Relaxed structures from a DFT study of these cases:
- methoxo(methyl)bis(methylcyclopentadienyl)hafnium adsorbed on a full inhibitor layer of ethanol (bound by EtOH → C2H5O* + ½ H2; 5.7 per nm²) on bare Ru(0001)
- the reaction Hf(MeCp)2Me(OMe) → C14H19HfO* + H* (by C-H scission; Hf(MeCp)2Me(OMe) = methoxo(methyl)bis(methylcyclopentadienyl)hafnium) at a full inhibitor layer of ethanol (bound by EtOH → C2H5O* + ½ H2; 5.7 per nm²) on bare Ru(0001)
- the reaction [C2H5O]* + Hf(MeCp)2Me(OMe) → Me* + [C2H5O]Hf(MeCp)2(OMe) (Hf(MeCp)2Me(OMe) = methoxo(methyl)bis(methylcyclopentadienyl)hafnium) at a full inhibitor layer of ethanol (bound by EtOH → C2H5O* + ½ H2; 5.7 per nm²) on bare Ru(0001)
- the reaction Hf(MeCp)2Me(OMe) → Hf(MeCp)2(OMe)* + Me* (Hf(MeCp)2Me(OMe) = methoxo(methyl)bis(methylcyclopentadienyl)hafnium) at a full inhibitor layer of ethanol (bound by EtOH → C2H5O* + ½ H2; 5.7 per nm²) on bare Ru(0001)
- methoxo(methyl)bis(methylcyclopentadienyl)hafnium adsorbed on a full inhibitor layer of ethanol (bound by EtOH → C2H5O* + ½ H2; 5.7 per nm²), less one molecule per cell, on bare Ru(0001)
- the reaction Hf(MeCp)2Me(OMe) → C14H19HfO* + H* (by C-H scission; Hf(MeCp)2Me(OMe) = methoxo(methyl)bis(methylcyclopentadienyl)hafnium) at a full inhibitor layer of ethanol (bound by EtOH → C2H5O* + ½ H2; 5.7 per nm²), less one molecule per cell, on bare Ru(0001)
- the reaction [C2H5O]* + Hf(MeCp)2Me(OMe) → Me* + [C2H5O]Hf(MeCp)2(OMe) (Hf(MeCp)2Me(OMe) = methoxo(methyl)bis(methylcyclopentadienyl)hafnium) at a full inhibitor layer of ethanol (bound by EtOH → C2H5O* + ½ H2; 5.7 per nm²), less one molecule per cell, on bare Ru(0001)

They can include metastable forms and reference structures, such as a clean host or a free molecule. Learned potentials proposed many of the starting structures, and made any amorphous part.

A slab (C16H40O8Ru100), relaxed in r2SCAN+rVV10 with the first 50 atoms held:
164
Lattice="13.485 0 0 -6.7425 11.6784 0 0 0 25" pbc="T T F"
Ru 0 1.557 6
Ru 2.697 1.557 6
Ru 5.394 1.557 6
Ru 8.091 1.557 6
Ru 10.788 1.557 6
Ru -1.349 3.893 6
Ru 1.348 3.893 6
Ru 4.045 3.893 6
Ru 6.742 3.893 6
Ru 9.439 3.893 6
Ru -2.697 6.229 6
Ru 0 6.229 6
Ru 2.697 6.229 6
Ru 5.394 6.229 6
Ru 8.091 6.229 6
Ru -4.046 8.564 6
Ru -1.349 8.564 6
Ru 1.348 8.564 6
Ru 4.045 8.564 6
Ru 6.742 8.564 6
Ru -5.394 10.9 6
Ru -2.697 10.9 6
Ru 0 10.9 6
Ru 2.697 10.9 6
Ru 5.394 10.9 6
Ru 1.348 0.779 8.126
Ru 4.045 0.779 8.126
Ru 6.742 0.779 8.126
Ru 9.439 0.779 8.126
Ru 12.136 0.779 8.126
Ru 0 3.114 8.126
Ru 2.697 3.114 8.126
Ru 5.394 3.114 8.126
Ru 8.091 3.114 8.126
Ru 10.788 3.114 8.126
Ru -1.349 5.45 8.126
Ru 1.348 5.45 8.126
Ru 4.045 5.45 8.126
Ru 6.742 5.45 8.126
Ru 9.439 5.45 8.126
Ru -2.697 7.786 8.126
Ru 0 7.786 8.126
Ru 2.697 7.786 8.126
Ru 5.394 7.786 8.126
Ru 8.091 7.786 8.126
Ru -4.046 10.121 8.126
Ru -1.349 10.121 8.126
Ru 1.348 10.121 8.126
Ru 4.045 10.121 8.126
Ru 6.742 10.121 8.126
Ru 0.016 1.548 10.242
Ru 2.682 1.55 10.243
Ru 4.051 3.901 10.247
Ru 0 6.224 10.224
Ru 8.099 6.238 10.245
Ru -4.057 8.557 10.243
Ru -1.328 8.567 10.249
Ru 4.051 8.567 10.218
Ru -2.692 10.906 10.247
Ru -0.007 10.902 10.243
Ru 2.716 10.898 10.243
Ru 5.406 1.553 10.258
Ru 8.086 1.569 10.262
Ru 10.776 1.557 10.255
Ru -1.355 3.907 10.25
Ru 1.354 3.9 10.278
Ru 6.735 3.885 10.258
Ru 9.439 3.889 10.253
Ru -2.696 6.215 10.28
Ru 2.699 6.224 10.268
Ru 5.396 6.231 10.275
Ru 1.346 8.556 10.272
Ru 6.745 8.551 10.269
Ru -5.386 10.911 10.264
Ru 5.387 10.9 10.272
Ru 6.778 0.745 12.326
Ru 9.414 0.746 12.309
Ru 4.05 0.827 12.299
Ru 12.103 0.81 12.29
Ru -0.026 3.087 12.287
Ru 2.733 3.105 12.297
Ru 5.352 3.102 12.32
Ru 10.837 3.096 12.31
Ru 8.085 3.159 12.319
Ru 4.038 5.44 12.299
Ru 6.777 5.445 12.317
Ru 9.426 5.431 12.314
Ru -1.332 5.468 12.318
Ru 1.354 5.461 12.324
Ru -2.715 7.821 12.291
Ru 0.022 7.753 12.316
Ru 2.745 7.805 12.31
Ru 5.4 7.788 12.336
Ru 8.063 7.787 12.299
Ru -4.013 10.083 12.293
Ru -1.382 10.096 12.311
Ru 4.058 10.094 12.31
Ru 6.78 10.102 12.294
Ru 1.324 10.158 12.281
Ru 1.33 0.747 12.362
O -0.009 6.207 13.841
O 3.984 2.317 13.884
O -1.349 2.374 13.86
O 8.113 4.686 13.87
O 4.096 8.641 13.863
O -2.659 9.34 13.86
O 1.319 11.584 13.879
O 1.277 0.585 14.358
H 7.258 10.317 14.364
H 6.123 11.607 14.843
C -6.3 11.316 14.917
H 2.075 3.746 15.157
H 9.923 2.106 15.266
C 3.684 2.332 15.283
C 12.032 2.474 15.272
C 8.051 4.784 15.287
C 0.011 6.197 15.265
C 4.238 8.832 15.271
C -2.605 9.28 15.277
H 0.51 10.389 15.328
C 1.125 11.295 15.26
H 6.245 0.981 15.428
H 6.428 3.391 15.423
H 3.667 4.483 15.385
H 5.937 5.083 15.364
H 2.096 6.666 15.392
H -3.359 7.278 15.392
H 5.955 7.559 15.445
H 1.03 8.077 15.42
H 4.791 9.766 15.427
H 10.899 0.657 15.5
H 3.008 1.495 15.475
H -1.536 3.538 15.527
H -4.611 8.523 15.458
H 0.123 5.156 15.59
H 8.284 5.82 15.562
H -0.961 6.567 15.615
H -1.582 9 15.565
H -0.524 2.083 15.704
C 3.034 3.639 15.673
H 8.831 4.136 15.706
H 4.412 6.74 15.731
H 3.236 8.952 15.696
H -2.806 10.286 15.667
H 2.104 11.081 15.704
C 10.818 1.716 15.759
H 4.618 2.183 15.833
C 6.677 4.394 15.773
C 1.147 7.049 15.776
C -3.601 8.266 15.792
C 7.183 0.769 15.948
H 7.804 1.665 15.92
C 4.964 7.667 15.897
C -5.938 11.047 16.369
H -4.891 10.754 16.453
H 10.705 1.812 16.842
H 2.868 3.675 16.754
H 6.926 10.25 16.786
H 6.626 4.417 16.865
H 1.175 7.046 16.869
H -3.59 8.226 16.884
H 0.654 0.275 16.961
H 6.963 0.525 16.991
H 5.076 7.817 16.974

A slab (C16H40O8Ru100), relaxed in r2SCAN+rVV10 with the first 50 atoms held:
164
Lattice="13.485 0 0 -6.7425 11.6784 0 0 0 25" pbc="T T F"
Ru 0 1.557 6
Ru 2.697 1.557 6
Ru 5.394 1.557 6
Ru 8.091 1.557 6
Ru 10.788 1.557 6
Ru -1.349 3.893 6
Ru 1.348 3.893 6
Ru 4.045 3.893 6
Ru 6.742 3.893 6
Ru 9.439 3.893 6
Ru -2.697 6.229 6
Ru 0 6.229 6
Ru 2.697 6.229 6
Ru 5.394 6.229 6
Ru 8.091 6.229 6
Ru -4.046 8.564 6
Ru -1.349 8.564 6
Ru 1.348 8.564 6
Ru 4.045 8.564 6
Ru 6.742 8.564 6
Ru -5.394 10.9 6
Ru -2.697 10.9 6
Ru 0 10.9 6
Ru 2.697 10.9 6
Ru 5.394 10.9 6
Ru 1.348 0.779 8.126
Ru 4.045 0.779 8.126
Ru 6.742 0.779 8.126
Ru 9.439 0.779 8.126
Ru 12.136 0.779 8.126
Ru 0 3.114 8.126
Ru 2.697 3.114 8.126
Ru 5.394 3.114 8.126
Ru 8.091 3.114 8.126
Ru 10.788 3.114 8.126
Ru -1.349 5.45 8.126
Ru 1.348 5.45 8.126
Ru 4.045 5.45 8.126
Ru 6.742 5.45 8.126
Ru 9.439 5.45 8.126
Ru -2.697 7.786 8.126
Ru 0 7.786 8.126
Ru 2.697 7.786 8.126
Ru 5.394 7.786 8.126
Ru 8.091 7.786 8.126
Ru -4.046 10.121 8.126
Ru -1.349 10.121 8.126
Ru 1.348 10.121 8.126
Ru 4.045 10.121 8.126
Ru 6.742 10.121 8.126
Ru 8.088 1.57 10.247
Ru 10.782 1.552 10.25
Ru -1.352 3.903 10.242
Ru 4.048 3.9 10.247
Ru 0 6.229 10.222
Ru 8.091 6.229 10.218
Ru -4.065 8.564 10.247
Ru -1.324 8.566 10.244
Ru 4.04 8.566 10.241
Ru 2.701 10.896 10.244
Ru 0.02 1.547 10.252
Ru 2.683 1.552 10.251
Ru 5.4 1.555 10.253
Ru 1.357 3.898 10.282
Ru 6.741 3.893 10.264
Ru 9.437 3.891 10.254
Ru -2.699 6.207 10.263
Ru 2.707 6.222 10.261
Ru 5.389 6.217 10.275
Ru 1.344 8.567 10.271
Ru 6.755 8.563 10.255
Ru -5.39 10.911 10.3
Ru -2.694 10.904 10.259
Ru -0.005 10.897 10.253
Ru 5.392 10.908 10.262
Ru 4.068 0.832 12.299
Ru 6.793 0.758 12.312
Ru 9.406 0.759 12.303
Ru 12.113 0.823 12.305
Ru -0.035 3.101 12.287
Ru 2.742 3.119 12.312
Ru 5.389 3.1 12.32
Ru 8.091 3.1 12.292
Ru 10.81 3.106 12.298
Ru 6.756 5.447 12.318
Ru 9.435 5.433 12.309
Ru -1.337 5.468 12.307
Ru 1.351 5.463 12.323
Ru 4.034 5.482 12.31
Ru 8.092 7.731 12.31
Ru -2.691 7.843 12.264
Ru 0.022 7.754 12.324
Ru 2.708 7.777 12.292
Ru 5.355 7.806 12.314
Ru -4.02 10.085 12.311
Ru -1.375 10.087 12.317
Ru 1.354 10.136 12.313
Ru 4.089 10.088 12.309
Ru 6.715 10.101 12.308
Ru 1.352 0.774 12.385
O 8.129 6.12 13.844
O -0.026 6.163 13.844
O 8.091 0.018 13.868
O 4.086 2.342 13.854
O -1.386 2.45 13.871
O -2.682 9.216 13.883
O 5.329 9.369 13.891
O 1.496 0.883 14.355
H 13.057 0.457 14.963
H 2.97 8.998 15.083
H -6.041 10.796 15.054
C 0.618 0.208 15.205
H 9.781 2.335 15.184
C 11.866 2.8 15.231
C 8.136 5.827 15.242
C -2.676 8.798 15.246
H -0.902 11.418 15.204
C 7.952 0.079 15.281
C 4.142 2.408 15.276
H -1.789 3.882 15.27
H 4.658 4.5 15.305
C -0.003 5.986 15.26
H -3.19 7.831 15.305
C 5.047 9.5 15.28
H 2.922 4.166 15.426
H 7.804 4.789 15.364
H 4.02 7.622 15.439
H 0.062 9.959 15.43
H 0.163 4.922 15.455
H 2.053 6.53 15.451
H 6.225 6.742 15.544
H -1.635 8.642 15.548
H 4.876 10.562 15.492
H 7.894 1.136 15.568
H 5.13 2.044 15.585
H 9.17 5.898 15.598
H -0.992 6.262 15.647
H 10.806 0.986 15.691
H 3.369 1.734 15.657
C 3.912 3.828 15.744
H 0.931 7.877 15.674
C 3.844 8.677 15.661
C -0.025 11.01 15.713
H 2.112 11.327 15.732
C 10.664 2.066 15.771
H -0.714 2.569 15.801
H 7.608 7.811 15.845
H 5.932 9.184 15.841
H -4.419 9.884 15.84
C 1.09 6.816 15.878
C 7.232 6.791 15.966
H -2.92 10.804 15.983
C -3.366 9.817 16.115
C 0.905 0.558 16.657
H 3.622 8.784 16.727
H 0.874 1.64 16.803
H 10.491 2.325 16.819
H 3.978 3.89 16.834
H -0.172 11.081 16.794
H 1.894 0.211 16.958
H 7.181 6.556 17.032
H 1.124 6.662 16.96
H -3.296 9.536 17.17
H 0.162 0.098 17.316

A slab (C30H60HfO9Ru100), relaxed in r2SCAN+rVV10 with the first 50 atoms held:
200
Lattice="13.485 0 0 -6.7425 11.6784 0 0 0 30" pbc="T T F"
Ru 0 1.557 6
Ru 2.697 1.557 6
Ru 5.394 1.557 6
Ru 8.091 1.557 6
Ru 10.788 1.557 6
Ru -1.349 3.893 6
Ru 1.348 3.893 6
Ru 4.045 3.893 6
Ru 6.742 3.893 6
Ru 9.439 3.893 6
Ru -2.697 6.229 6
Ru 0 6.229 6
Ru 2.697 6.229 6
Ru 5.394 6.229 6
Ru 8.091 6.229 6
Ru -4.046 8.564 6
Ru -1.349 8.564 6
Ru 1.348 8.564 6
Ru 4.045 8.564 6
Ru 6.742 8.564 6
Ru -5.394 10.9 6
Ru -2.697 10.9 6
Ru 0 10.9 6
Ru 2.697 10.9 6
Ru 5.394 10.9 6
Ru 1.348 0.779 8.126
Ru 4.045 0.779 8.126
Ru 6.742 0.779 8.126
Ru 9.439 0.779 8.126
Ru 12.136 0.779 8.126
Ru 0 3.114 8.126
Ru 2.697 3.114 8.126
Ru 5.394 3.114 8.126
Ru 8.091 3.114 8.126
Ru 10.788 3.114 8.126
Ru -1.349 5.45 8.126
Ru 1.348 5.45 8.126
Ru 4.045 5.45 8.126
Ru 6.742 5.45 8.126
Ru 9.439 5.45 8.126
Ru -2.697 7.786 8.126
Ru 0 7.786 8.126
Ru 2.697 7.786 8.126
Ru 5.394 7.786 8.126
Ru 8.091 7.786 8.126
Ru -4.046 10.121 8.126
Ru -1.349 10.121 8.126
Ru 1.348 10.121 8.126
Ru 4.045 10.121 8.126
Ru 6.742 10.121 8.126
Ru 0.012 1.545 10.241
Ru 10.772 1.55 10.25
Ru 2.678 1.556 10.231
Ru 4.043 3.902 10.23
Ru -0.001 6.233 10.221
Ru 8.09 6.229 10.237
Ru -4.066 8.575 10.241
Ru 4.044 8.553 10.235
Ru 6.752 8.562 10.242
Ru -2.693 10.899 10.25
Ru 5.414 1.553 10.253
Ru 8.09 1.572 10.261
Ru -1.357 3.901 10.25
Ru 1.344 3.901 10.262
Ru 6.751 3.892 10.265
Ru 9.423 3.876 10.285
Ru -2.697 6.21 10.273
Ru 2.703 6.225 10.25
Ru 5.396 6.217 10.256
Ru -1.323 8.579 10.251
Ru 1.342 8.571 10.258
Ru -5.39 10.903 10.286
Ru 0.007 10.893 10.253
Ru 2.702 10.891 10.261
Ru 5.4 10.904 10.257
Ru -2.686 7.806 12.246
Ru 9.399 0.699 12.321
Ru 4.048 0.833 12.276
Ru 6.734 0.776 12.291
Ru 12.131 0.817 12.302
Ru -0.041 3.086 12.281
Ru 2.727 3.123 12.27
Ru 5.322 3.107 12.345
Ru 10.82 3.105 12.296
Ru -1.315 5.468 12.305
Ru 1.337 5.468 12.31
Ru 4.023 5.501 12.292
Ru 6.715 5.481 12.306
Ru 9.42 5.477 12.309
Ru 8.132 7.715 12.329
Ru 0.026 7.767 12.309
Ru 2.719 7.771 12.28
Ru 5.399 7.779 12.31
Ru -3.982 10.112 12.313
Ru -1.389 10.125 12.323
Ru 1.361 10.145 12.333
Ru 4.098 10.074 12.286
Ru 6.728 10.072 12.299
Ru 1.346 0.765 12.361
Ru 8.139 3.084 12.455
H 6.686 3.862 13.29
O 3.942 2.388 13.839
O -0.012 6.251 13.842
O -1.312 2.377 13.874
O 5.46 9.233 13.889
O 8.714 6.513 14.012
O -2.673 9.738 13.977
O 1.868 11.305 14.063
O 1.443 0.859 14.329
C 8.721 2.978 14.588
H 9.1 1.962 14.702
H 9.557 3.679 14.69
H -2.928 7.221 14.682
H 2.943 9.674 14.754
H -5.392 10.559 14.875
H 3.756 11.237 14.894
H -2.756 11.565 14.937
H 2.402 4.252 15.039
C 2.788 10.732 15.004
H 6.575 11.438 14.969
C -3.866 6.793 15.076
H -0.431 10.671 15.13
C -5.828 11.537 15.147
C 3.739 2.587 15.241
C -1.099 2.728 15.245
H 4.116 4.712 15.18
H 5.526 6.876 15.217
C -2.573 10.508 15.172
C 0.03 6.356 15.263
H 2.138 6.695 15.343
H 1.165 8.177 15.265
C 5.622 9.022 15.291
H -0.018 2.7 15.423
H -1.457 3.757 15.37
H 2.939 1.905 15.532
C 3.349 4.014 15.536
H 3.971 7.656 15.534
H 6.69 9.054 15.514
C 7.711 3.243 15.632
H 7.512 5.448 15.65
H 9.865 5.835 15.551
H -0.91 6.816 15.588
H -4.734 8.679 15.557
H 4.668 2.314 15.738
H 0.08 5.342 15.673
C 1.221 7.173 15.696
C 5.041 7.704 15.741
H 5.147 9.858 15.82
C -1.217 10.326 15.809
H -3.362 10.177 15.852
H -1.037 9.273 16.042
H 11.982 0.777 16.079
H 10.582 1.873 16.051
C 7.22 4.499 16.07
C 8.999 7.747 16.067
C 11.659 1.812 16.198
H 7.214 1.196 16.338
C 2.305 10.851 16.431
C 7.084 2.261 16.452
H 8.089 7.328 16.498
C 1.174 0.147 16.617
H 3.231 4.155 16.614
H 1.338 10.365 16.565
H 8.963 0.217 16.728
H -1.158 10.903 16.737
H 2.243 0.156 16.834
H 1.26 7.253 16.786
H 5.196 7.581 16.818
H 0.762 1.117 16.903
H -3.791 7.966 16.882
C 6.259 4.291 17.093
H 3.024 10.366 17.099
H 11.872 2.122 17.224
H -2.258 6.017 17.204
H -6.037 11.057 17.24
C 6.169 2.906 17.33
O 10.062 4.345 17.434
H -1.381 4.546 17.649
H 5.7 5.061 17.601
C -2.314 5.102 17.807
H 5.522 2.421 18.045
Hf 8.409 3.574 18.147
H 10.169 0.94 18.537
H 7.713 6.303 18.486
H 7.518 0.593 18.747
H -2.354 5.404 18.86
C 9.497 1.525 19.148
C 7.901 5.502 19.207
C 8.103 1.329 19.275
H -1.556 2.943 19.444
H 8.759 5.811 19.818
H 7.037 5.453 19.877
C 9.884 2.583 20.014
C 7.61 2.298 20.173
C 11.284 2.998 20.321
H 6.58 2.437 20.464
C 8.711 3.066 20.628
H -2.157 4.014 20.713
H 11.712 2.337 21.081
H 8.664 3.881 21.332

A slab (C30H60HfO9Ru100), relaxed in r2SCAN+rVV10 with the first 50 atoms held:
200
Lattice="13.485 0 0 -6.7425 11.6784 0 0 0 30" pbc="T T F"
Ru 0 1.557 6
Ru 2.697 1.557 6
Ru 5.394 1.557 6
Ru 8.091 1.557 6
Ru 10.788 1.557 6
Ru -1.349 3.893 6
Ru 1.348 3.893 6
Ru 4.045 3.893 6
Ru 6.742 3.893 6
Ru 9.439 3.893 6
Ru -2.697 6.229 6
Ru 0 6.229 6
Ru 2.697 6.229 6
Ru 5.394 6.229 6
Ru 8.091 6.229 6
Ru -4.046 8.564 6
Ru -1.349 8.564 6
Ru 1.348 8.564 6
Ru 4.045 8.564 6
Ru 6.742 8.564 6
Ru -5.394 10.9 6
Ru -2.697 10.9 6
Ru 0 10.9 6
Ru 2.697 10.9 6
Ru 5.394 10.9 6
Ru 1.348 0.779 8.126
Ru 4.045 0.779 8.126
Ru 6.742 0.779 8.126
Ru 9.439 0.779 8.126
Ru 12.136 0.779 8.126
Ru 0 3.114 8.126
Ru 2.697 3.114 8.126
Ru 5.394 3.114 8.126
Ru 8.091 3.114 8.126
Ru 10.788 3.114 8.126
Ru -1.349 5.45 8.126
Ru 1.348 5.45 8.126
Ru 4.045 5.45 8.126
Ru 6.742 5.45 8.126
Ru 9.439 5.45 8.126
Ru -2.697 7.786 8.126
Ru 0 7.786 8.126
Ru 2.697 7.786 8.126
Ru 5.394 7.786 8.126
Ru 8.091 7.786 8.126
Ru -4.046 10.121 8.126
Ru -1.349 10.121 8.126
Ru 1.348 10.121 8.126
Ru 4.045 10.121 8.126
Ru 6.742 10.121 8.126
Ru 0.013 1.544 10.242
Ru 10.78 1.548 10.246
Ru 2.679 1.555 10.233
Ru -1.357 3.9 10.246
Ru 4.045 3.905 10.233
Ru -2.694 6.211 10.244
Ru 0.002 6.233 10.216
Ru 8.076 6.221 10.24
Ru -4.058 8.579 10.229
Ru 4.043 8.56 10.243
Ru -0.003 10.893 10.249
Ru 2.705 10.89 10.25
Ru 5.417 1.552 10.259
Ru 8.083 1.579 10.258
Ru 1.347 3.901 10.264
Ru 6.749 3.893 10.265
Ru 9.417 3.875 10.288
Ru 2.704 6.227 10.252
Ru 5.396 6.224 10.259
Ru -1.325 8.576 10.263
Ru 1.346 8.563 10.254
Ru 6.743 8.562 10.253
Ru -5.391 10.899 10.292
Ru -2.692 10.895 10.254
Ru 5.393 10.905 10.258
Ru -2.733 7.756 12.246
Ru 6.765 0.748 12.319
Ru 9.405 0.715 12.296
Ru 4.049 0.835 12.27
Ru 12.124 0.819 12.306
Ru -0.043 3.087 12.28
Ru 2.732 3.125 12.275
Ru 5.327 3.109 12.34
Ru 10.819 3.1 12.286
Ru -1.308 5.468 12.292
Ru 1.344 5.465 12.314
Ru 4.028 5.502 12.294
Ru 6.704 5.493 12.319
Ru 9.445 5.479 12.292
Ru 8.128 7.739 12.303
Ru 0.025 7.764 12.313
Ru 2.711 7.782 12.288
Ru 5.407 7.778 12.329
Ru -3.974 10.13 12.33
Ru -1.411 10.106 12.341
Ru 1.344 10.136 12.304
Ru 4.091 10.079 12.314
Ru 6.717 10.092 12.3
Ru 1.348 0.771 12.361
Ru 8.142 3.119 12.455
H 6.68 3.887 13.29
O 3.963 2.365 13.837
O -0.019 6.237 13.836
O -4.002 7.003 13.839
O -1.334 2.379 13.869
O 5.379 9.315 13.887
O 1.511 11.539 13.916
O -2.655 9.894 14.052
O 1.438 0.886 14.34
C 8.73 3.065 14.58
H 9.162 2.072 14.695
H 9.54 3.798 14.678
H -5.6 10.604 14.877
H -1.663 11.488 14.928
H 6.454 11.619 14.93
H 2.789 10.379 15.018
H 2.306 4.021 15.127
C -2.547 10.86 15.103
H -3.417 11.52 15.059
C -5.951 11.618 15.14
C 3.831 2.53 15.25
C -1.114 2.694 15.245
H 3.956 4.683 15.19
C 1.963 11.081 15.188
C -0.002 6.343 15.258
C -3.86 7.059 15.261
H 1.5 7.861 15.251
C 5.325 9.244 15.31
H 0.382 9.648 15.31
H -0.039 2.589 15.428
H -1.4 3.743 15.381
H 5.186 7.1 15.411
H 3.634 7.93 15.35
H 7.409 5.494 15.535
H 2.129 6.225 15.464
H -0.836 6.993 15.547
H -2.907 7.552 15.476
H -4.955 8.874 15.484
H 3.129 1.768 15.594
C 7.719 3.304 15.629
C 3.296 3.899 15.579
H 9.656 6.037 15.648
H 7.53 7.425 15.56
H 9.105 0.259 15.745
H 4.813 2.36 15.685
H -0.178 5.346 15.672
C 1.315 6.898 15.731
H 6.346 9.291 15.693
H 4.794 10.131 15.676
C 4.641 7.98 15.764
H 11.671 0.768 15.92
C 8.49 7.849 15.855
C 0.842 10.412 15.943
C 7.168 4.555 16.007
C 11.565 1.822 16.181
H 10.513 2.095 16.152
H 0.064 11.125 16.212
H 7.374 1.288 16.505
C 7.159 2.343 16.517
H -1.638 9.451 16.465
C -2.447 10.184 16.455
C 1.034 0.194 16.621
H 3.212 4.022 16.662
H -3.374 9.68 16.723
H 1.31 7.04 16.815
H 2.087 0.071 16.877
H 0.735 1.207 16.897
H 4.579 7.95 16.856
H 8.549 7.857 16.947
H 1.216 9.941 16.857
C 6.235 4.363 17.053
H 11.921 1.957 17.205
H -2.235 10.932 17.227
H -6.288 11.169 17.225
O 10.024 4.548 17.304
H -2.072 6.055 17.299
C 6.221 2.992 17.373
H 5.645 5.133 17.525
H -1.431 4.442 17.66
C -2.289 5.111 17.813
H 5.603 2.519 18.122
Hf 8.424 3.753 18.121
H 9.732 0.92 18.196
H 7.537 6.42 18.439
C 9.368 1.609 18.944
H -2.359 5.328 18.887
H 7.241 1.01 19.181
C 7.839 5.663 19.168
H 11.171 2.83 19.429
C 8.059 1.648 19.475
C 10.128 2.612 19.602
H 8.708 6.061 19.705
H 7.027 5.573 19.897
C 8 2.701 20.41
C 9.291 3.29 20.511
H 7.13 3.009 20.972
H 10.506 4.961 21.115
C 9.7 4.332 21.497
H 8.864 4.978 21.764
H 10.063 3.858 22.414

A slab (C16H40O8Ru100), relaxed in r2SCAN+rVV10 with the first 50 atoms held:
164
Lattice="13.485 0 0 -6.7425 11.6784 0 0 0 25" pbc="T T F"
Ru 0 1.557 6
Ru 2.697 1.557 6
Ru 5.394 1.557 6
Ru 8.091 1.557 6
Ru 10.788 1.557 6
Ru -1.349 3.893 6
Ru 1.348 3.893 6
Ru 4.045 3.893 6
Ru 6.742 3.893 6
Ru 9.439 3.893 6
Ru -2.697 6.229 6
Ru 0 6.229 6
Ru 2.697 6.229 6
Ru 5.394 6.229 6
Ru 8.091 6.229 6
Ru -4.046 8.564 6
Ru -1.349 8.564 6
Ru 1.348 8.564 6
Ru 4.045 8.564 6
Ru 6.742 8.564 6
Ru -5.394 10.9 6
Ru -2.697 10.9 6
Ru 0 10.9 6
Ru 2.697 10.9 6
Ru 5.394 10.9 6
Ru 1.348 0.779 8.126
Ru 4.045 0.779 8.126
Ru 6.742 0.779 8.126
Ru 9.439 0.779 8.126
Ru 12.136 0.779 8.126
Ru 0 3.114 8.126
Ru 2.697 3.114 8.126
Ru 5.394 3.114 8.126
Ru 8.091 3.114 8.126
Ru 10.788 3.114 8.126
Ru -1.349 5.45 8.126
Ru 1.348 5.45 8.126
Ru 4.045 5.45 8.126
Ru 6.742 5.45 8.126
Ru 9.439 5.45 8.126
Ru -2.697 7.786 8.126
Ru 0 7.786 8.126
Ru 2.697 7.786 8.126
Ru 5.394 7.786 8.126
Ru 8.091 7.786 8.126
Ru -4.046 10.121 8.126
Ru -1.349 10.121 8.126
Ru 1.348 10.121 8.126
Ru 4.045 10.121 8.126
Ru 6.742 10.121 8.126
Ru 0.015 1.546 10.244
Ru 2.68 1.555 10.245
Ru 10.782 1.552 10.248
Ru -1.36 3.901 10.241
Ru 4.05 3.902 10.244
Ru -2.698 6.207 10.245
Ru 0.002 6.233 10.219
Ru 8.083 6.224 10.244
Ru -4.061 8.575 10.235
Ru 4.043 8.56 10.246
Ru 2.701 10.892 10.248
Ru 5.407 1.556 10.255
Ru 8.085 1.573 10.25
Ru 1.356 3.901 10.273
Ru 6.75 3.89 10.258
Ru 9.43 3.879 10.261
Ru 2.705 6.225 10.259
Ru 5.392 6.224 10.262
Ru -1.324 8.575 10.27
Ru 1.345 8.565 10.267
Ru 6.745 8.558 10.257
Ru -5.393 10.903 10.29
Ru -2.692 10.898 10.259
Ru -0.005 10.893 10.252
Ru 5.39 10.908 10.26
Ru 9.396 0.746 12.304
Ru 4.059 0.841 12.28
Ru 6.78 0.769 12.322
Ru 12.116 0.821 12.303
Ru -0.039 3.091 12.274
Ru 2.736 3.125 12.299
Ru 5.386 3.12 12.329
Ru 8.08 3.148 12.309
Ru 10.801 3.096 12.303
Ru 6.71 5.43 12.298
Ru -1.312 5.461 12.29
Ru 1.344 5.467 12.321
Ru 4.041 5.49 12.304
Ru 9.421 5.452 12.312
Ru -2.729 7.75 12.252
Ru 8.125 7.731 12.309
Ru 0.019 7.757 12.323
Ru 2.71 7.78 12.295
Ru 5.391 7.788 12.331
Ru -3.983 10.123 12.322
Ru -1.416 10.104 12.348
Ru 1.347 10.136 12.319
Ru 4.09 10.084 12.313
Ru 6.72 10.093 12.301
Ru 1.343 0.775 12.373
O 9.466 6.949 13.847
O -1.346 2.43 13.852
O 4.059 2.376 13.853
O -0.032 6.192 13.851
O 5.362 9.339 13.882
O 1.412 11.656 13.873
O -2.721 9.853 14.029
O 1.423 0.901 14.359
H 13.079 0.157 14.94
H -5.828 10.668 14.943
H -3.584 11.435 15.037
H -1.828 11.442 14.994
C -2.702 10.793 15.108
C 0.667 0.045 15.167
C -1.33 2.817 15.221
H 4.55 4.622 15.241
H 3.16 8.686 15.184
C 4.047 2.525 15.271
H -1.491 3.899 15.252
H 2.81 4.274 15.257
C -0.013 6.176 15.278
C 9.501 6.829 15.267
C 5.185 9.35 15.294
H 2.681 11.005 15.327
C 1.736 11.556 15.257
H 2.079 6.577 15.432
H 4.334 7.383 15.408
H 1.059 8.02 15.436
H 9.701 5.781 15.518
H 7.364 6.704 15.469
H 0.29 9.992 15.48
H 8.645 0.889 15.638
H 5.021 2.186 15.647
H 10.095 2.398 15.584
H -0.332 2.597 15.611
H 0.084 5.133 15.596
H -0.977 6.563 15.629
H -3.152 7.443 15.628
H 8.034 8.342 15.561
H 4.952 10.377 15.598
H 3.26 1.87 15.654
C 3.781 3.961 15.655
C 4.084 8.407 15.697
C 1.137 6.993 15.796
H 6.134 9.07 15.76
H 11.175 1.032 15.924
C 8.195 7.302 15.854
C 11.068 2.117 15.995
C 0.642 10.866 16.034
H -0.204 11.534 16.194
C -2.657 10.065 16.434
H -1.814 9.37 16.465
C 0.911 0.312 16.645
H -3.579 9.504 16.602
H 3.77 4.068 16.743
H 3.912 8.445 16.776
H 1.955 0.137 16.908
H 0.665 1.343 16.908
H 1.15 6.997 16.89
H 8.206 7.238 16.946
H 11.103 2.404 17.049
H 1.013 10.54 17.009
H -2.539 10.779 17.254
H -6.451 11.325 17.254
